KGaBr3 (C2/m)

KGaBr3 was built from RbGaCl3 (P-1; itself a constructed crystal) by replacing Cl by Br, then replacing Rb by K.

r2SCAN: meta-GGA DFT (our DFT code), gave the structure
HSE06: hybrid DFT (VASP), at the r2SCAN geometry
PBEsol: plane-wave DFT (our DFT code), relaxed for itself

Computing times, on virtual CPUs of a shared AMD EPYC server
Method | k-points | One run
r2SCAN (our DFT code) | 4×4×3 | 68 s on 1 CPU
PBEsol (our DFT code) | 4×4×3 | 36 s on 1 CPU
r2SCAN+D3(BJ) (GPAW) | 4×4×3 | not given
HSE06 (VASP) | 2×2×2 | not given
DD-r2SCANH (our DFT code) | 2×2×2 | 83 s on 1 CPU
One run is the wall time to compute the 10-atom cell from scratch, at fixed geometry with those k-points, plus any analysis of its bands, orbitals and charges, which differs between methods. One run of DD-r2SCANH (our DFT code) leaves out the run for its permittivity.

A machine-learned potential finds that this structure, once disturbed, distorts and gains at least 8 meV per atom. The formation energy's elemental references include the Br2 molecule.

data_KGaBr3
_symmetry_space_group_name_H-M 'C2/m'
_symmetry_Int_Tables_number 12
_cell_length_a 12.489
_cell_length_b 7.477
_cell_length_c 8.217
_cell_angle_alpha 90
_cell_angle_beta 113.03
_cell_angle_gamma 90
loop_
_atom_site_label
_atom_site_fract_x
_atom_site_fract_y
_atom_site_fract_z
Br1 0.4259 0.2483 0.1756
Br2 0.2299 0 0.3576
Ga1 0.4206 0 0.3572
K1 0.6998 0 0.2008

Band gap (eV): r2SCAN gives 3.54, HSE06 gives 4.14, PBEsol gives 2.98
Formation energy (eV/atom): r2SCAN gives −1.489, PBEsol gives −1.326
Volume per atom (Å³): r2SCAN gives 35.31, PBEsol gives 34.42
Harmonic-mean electron mass (m_e): r2SCAN gives 0.794, PBEsol gives 0.742

In r2SCAN the gap is nearly direct; the valence edge is mainly Br p; the conduction edge is mainly Ga s and Br p. The hybrid DD-r2SCANH in our DFT code disagrees on the band gap, giving 5.75 eV. The machine-learned potential PET-OMat-S disagrees on the volume per atom, giving 38.32 Å³. MS-PBEl in the program VASP has no result, as its relaxation didn't settle in 14 steps.

At 0 K, r2SCAN finds a vibration that is very soft or unstable.